Relaxed surfaces of La4InO3 (P63/mmc)

Miller indices refer to the conventional cell with roughly a = 3.7 Å, c = 28.0 Å. A slab's termination, or an adsorbate's site, needn't be the most stable one. Unless it was free, the lattice is the bulk crystal's, which may come from another functional.

A (10-10) slab (8 In, 32 La and 24 O atoms), relaxed in r2SCAN with the first 22 atoms held:
64
Lattice="3.714 0 0 0 28.2097 0 0 0 27.4335" pbc="T T F"
O 0 0 12.109
La 0 4.364 12.109
La 0 9.741 12.109
O 0 14.105 12.109
La 0 18.469 12.109
La 0 23.846 12.109
La 1.857 1.506 13.181
In 1.857 7.052 13.181
La 1.857 12.599 13.181
O 1.857 16.958 13.181
O 1.857 25.356 13.181
O 0 2.853 14.253
O 0 11.251 14.253
La 0 15.611 14.253
In 0 21.157 14.253
La 0 26.704 14.253
O 1.857 0 15.325
La 1.857 4.364 15.325
La 1.857 9.741 15.325
O 1.857 14.105 15.325
La 1.857 18.469 15.325
La 1.857 23.846 15.325
La 0 15.519 7.98
La 0 26.796 7.98
O 0 3.266 8.346
O 0 10.839 8.346
La 1.857 4.507 8.655
La 1.857 9.598 8.655
La 1.857 18.447 8.869
La 1.857 23.867 8.869
O 1.857 0.013 9.125
O 1.857 14.092 9.125
In 0 21.157 9.426
O 0 16.937 9.909
O 0 25.377 9.909
La 0 1.519 9.968
La 0 12.586 9.968
In 0 7.052 10.119
O 1.857 3.003 10.807
O 1.857 11.102 10.807
La 1.857 15.637 11.09
La 1.857 26.677 11.09
In 1.857 21.157 11.748
In 0 7.052 15.686
La 0 1.532 16.344
La 0 12.572 16.344
O 0 17.107 16.626
O 0 25.207 16.626
In 1.857 21.157 17.314
O 1.857 2.832 17.524
O 1.857 11.272 17.524
La 1.857 15.624 17.466
La 1.857 26.691 17.466
In 1.857 7.052 18.008
O 0 14.118 18.308
O 0 28.197 18.308
La 0 4.342 18.564
La 0 9.762 18.564
La 0 18.612 18.779
La 0 23.703 18.779
O 1.857 17.371 19.087
O 1.857 24.944 19.087
La 1.857 1.414 19.453
La 1.857 12.691 19.453

A (10-12) slab (8 In, 32 La and 24 O atoms), relaxed in r2SCAN with the first 25 atoms held:
64
Lattice="3.714 0 0 0 28.9338 0 0 0 28.0719" pbc="T T F"
O 1.857 24.483 11.778
In 0 20.151 11.889
La 0 11.33 12.077
La 0 2.825 12.337
La 1.857 17.291 12.337
La 1.857 28.733 12.747
O 1.857 9.778 12.823
O 0 15.58 13.047
La 0 25.559 13.123
La 0 8.067 13.532
La 1.857 22.534 13.532
La 1.857 14.028 13.792
In 1.857 5.207 13.98
O 0 0.875 14.092
O 0 12.322 14.503
O 1.857 26.789 14.503
O 0 23.768 14.914
In 1.857 19.436 15.025
La 1.857 10.615 15.213
La 1.857 2.109 15.473
La 0 16.576 15.473
La 0 28.018 15.883
O 0 9.063 15.959
O 1.857 14.865 16.182
La 1.857 24.844 16.259
O 0 2.78 8.398
O 0 13.368 8.743
O 1.857 28.391 8.831
La 1.857 3.895 9.03
La 1.857 12.044 8.989
La 0 17.834 9.141
O 0 25.136 9.207
La 0 0.655 9.442
In 1.857 20.524 9.493
O 0 10.452 9.652
O 1.857 16.412 9.891
La 1.857 26.344 9.853
La 0 23.18 10.283
La 1.857 8.799 10.433
La 0 14.767 10.64
O 1.857 1.908 10.764
In 0 5.937 11.032
O 1.857 13.034 11.239
O 0 27.487 11.343
La 0 21.813 16.634
La 1.857 7.348 16.73
In 0 4.563 16.781
La 0 13.273 16.926
O 1.857 0.173 17.231
O 0 26.101 17.471
O 1.857 11.536 17.638
O 1.857 22.918 17.979
In 0 18.71 18.075
La 0 9.824 18.326
La 0 1.401 18.618
La 1.857 15.824 18.604
La 1.857 27.265 18.944
In 1.857 4.127 19.125
O 1.857 8.195 19.193
La 0 24.123 19.27
O 0 14.288 19.368
La 1.857 21.093 19.649
La 1.857 12.674 19.807
La 0 6.802 19.865

A (10-13) slab (8 In, 32 La and 24 O atoms), relaxed in r2SCAN with the first 22 atoms held:
64
Lattice="3.714 0 0 1.857 29.8143 0 0 0 27.6506" pbc="T T F"
La 3.714 11.995 12.112
La 1.857 29.78 12.529
O 1.857 10.223 12.639
La 3.714 26.728 12.619
La 3.714 20.48 12.748
La 1.857 23.532 12.658
La 3.714 8.451 13.166
O 1.857 6.829 13.744
In 3.714 17.243 13.907
La 1.857 14.352 14.051
O 1.857 27.656 14.069
O 3.714 24.609 14.16
La 3.714 5.053 14.269
O 1.857 21.563 14.251
In 1.857 2.162 14.414
O 3.714 12.576 14.576
La 1.857 10.954 15.155
La 3.714 28.739 15.573
O 3.714 9.182 15.682
La 3.714 22.491 15.702
La 1.857 25.687 15.662
La 1.857 19.439 15.791
La 1.857 16.087 7.86
La 3.714 7.187 8.2
O 3.714 14.46 8.329
In 1.857 4.457 8.372
O 3.714 0.135 8.583
O 1.857 23.351 8.711
O 3.714 26.665 8.682
La 1.857 12.908 9.047
La 1.857 1.29 9.099
In 3.714 18.546 9.124
La 3.714 24.518 9.449
La 1.857 27.778 9.449
La 1.857 21.324 9.672
O 3.714 11.348 9.772
La 1.857 9.527 10.146
O 3.714 7.866 10.622
La 3.714 15.327 10.893
O 3.714 28.748 11.006
O 3.714 22.542 11.091
O 1.857 25.601 11.104
La 1.857 6.157 11.23
In 3.714 3.246 11.369
O 1.857 13.52 11.413
In 1.857 18.076 11.459
La 1.857 7.403 16.14
In 1.857 16.211 16.877
O 3.714 5.816 17.058
La 3.714 13.281 17.088
O 1.857 23.62 17.055
O 3.714 26.655 17.107
In 3.714 1.244 17.182
O 3.714 20.398 17.227
La 1.857 4.005 17.559
O 1.857 11.573 17.686
La 3.714 10.006 18.033
O 1.857 8.273 18.49
La 1.857 27.779 18.463
La 1.857 21.484 18.631
La 3.714 24.672 18.643
La 3.714 18.41 18.724
La 3.714 6.678 19.329
O 1.857 5.357 19.45

A (10-15) slab (8 In, 32 La and 24 O atoms), relaxed in r2SCAN with the first 25 atoms held:
64
Lattice="3.714 0 0 1.857 32.4718 0 0 0 26.6857" pbc="T T F"
O 3.714 9.068 11.247
La 1.857 7.228 11.433
In 3.714 0.817 11.48
La 3.714 26.877 11.527
O 3.714 5.527 11.697
La 1.857 3.683 11.88
La 1.857 29.891 12.011
O 1.857 21.497 12.163
O 3.714 24.507 12.644
O 1.857 27.517 13.126
La 1.857 19.123 13.277
La 3.714 12.859 13.408
O 1.857 11.015 13.592
In 1.857 15.725 13.809
La 3.714 22.137 13.761
La 3.714 9.314 13.856
O 1.857 7.475 14.041
La 3.714 5.635 14.227
La 1.857 25.284 14.322
In 3.714 31.696 14.274
O 1.857 3.934 14.491
La 3.714 2.09 14.674
La 3.714 28.298 14.806
O 3.714 19.904 14.957
O 1.857 22.914 15.439
La 3.714 15.741 7.786
O 1.857 14.09 7.889
La 3.714 12.38 8.344
La 3.714 25.09 8.401
O 1.857 10.557 8.644
O 1.857 7.162 8.809
La 3.714 8.796 8.782
La 1.857 28.322 8.776
In 1.857 2.328 8.897
La 3.714 5.352 9.12
La 3.714 31.393 9.201
In 1.857 18.067 9.439
O 3.714 23.118 9.621
O 1.857 25.951 9.949
La 3.714 20.753 10.44
O 3.714 29.179 10.405
La 1.857 14.387 10.551
O 3.714 12.529 10.774
La 1.857 10.87 11.144
La 1.857 23.737 11.118
In 3.714 16.997 11.56
La 3.714 17.473 15.854
O 3.714 25.917 16.003
La 1.857 11.189 16.194
La 1.857 7.708 16.515
O 3.714 9.347 16.461
In 3.714 14.157 16.559
O 3.714 5.959 16.715
La 1.857 20.476 16.713
In 1.857 30.472 16.691
La 1.857 4.108 16.914
La 3.714 23.723 17.24
O 3.714 2.357 17.324
O 1.857 18.028 17.447
La 1.857 0.716 17.536
O 3.714 21.445 17.64
La 1.857 26.938 17.561
O 1.857 24.78 18.165
La 1.857 16.261 18.735

A (10-16) slab (8 In, 32 La and 24 O atoms), relaxed in r2SCAN with the first 30 atoms held:
64
Lattice="3.714 0 0 0 34.1792 0 0 0 25.443" pbc="T T F"
O 1.857 27.587 10.668
In 1.857 5.215 10.952
La 1.857 1.786 11.204
O 1.857 17.023 11.235
La 0 18.875 11.204
La 0 11.609 11.429
O 1.857 13.457 11.394
La 0 15.306 11.36
O 0 30.547 11.394
La 0 8.04 11.585
O 1.857 9.892 11.553
La 1.857 25.129 11.585
In 1.857 21.7 11.837
O 1.857 33.507 12.12
La 0 28.093 12.314
La 1.857 31.185 13.129
O 0 25.771 13.323
In 0 3.399 13.606
O 0 15.207 13.89
La 1.857 17.059 13.858
La 0 34.149 13.858
O 0 11.641 14.049
La 1.857 13.49 14.014
O 1.857 28.731 14.049
La 1.857 9.793 14.083
La 1.857 6.223 14.239
O 0 8.076 14.207
La 0 23.313 14.239
In 0 19.883 14.491
O 0 31.691 14.775
La 1.857 0.316 7.999
La 0 3.51 8.455
In 0 6.94 8.493
O 0 18.829 8.541
La 1.857 20.489 8.467
O 0 28.982 8.582
O 0 11.77 8.82
O 0 15.189 8.845
La 1.857 17.045 8.81
La 1.857 13.418 8.917
La 1.857 9.937 8.963
La 0 26.737 8.977
O 1.857 32.343 9.02
O 0 1.198 9.482
In 0 23.133 9.506
La 1.857 29.975 9.513
La 0 33.038 10.536
La 1.857 26.24 14.907
In 1.857 1.965 15.937
La 0 29.303 15.929
O 1.857 23.901 15.961
O 0 26.935 16.423
La 0 11.681 16.526
La 0 15.162 16.48
La 1.857 32.541 16.466
La 0 8.054 16.633
O 1.857 9.909 16.598
O 1.857 13.329 16.623
O 1.857 6.269 16.902
O 1.857 30.296 16.861
La 0 4.61 16.976
In 1.857 18.158 16.95
La 1.857 21.589 16.988
La 0 24.783 17.444
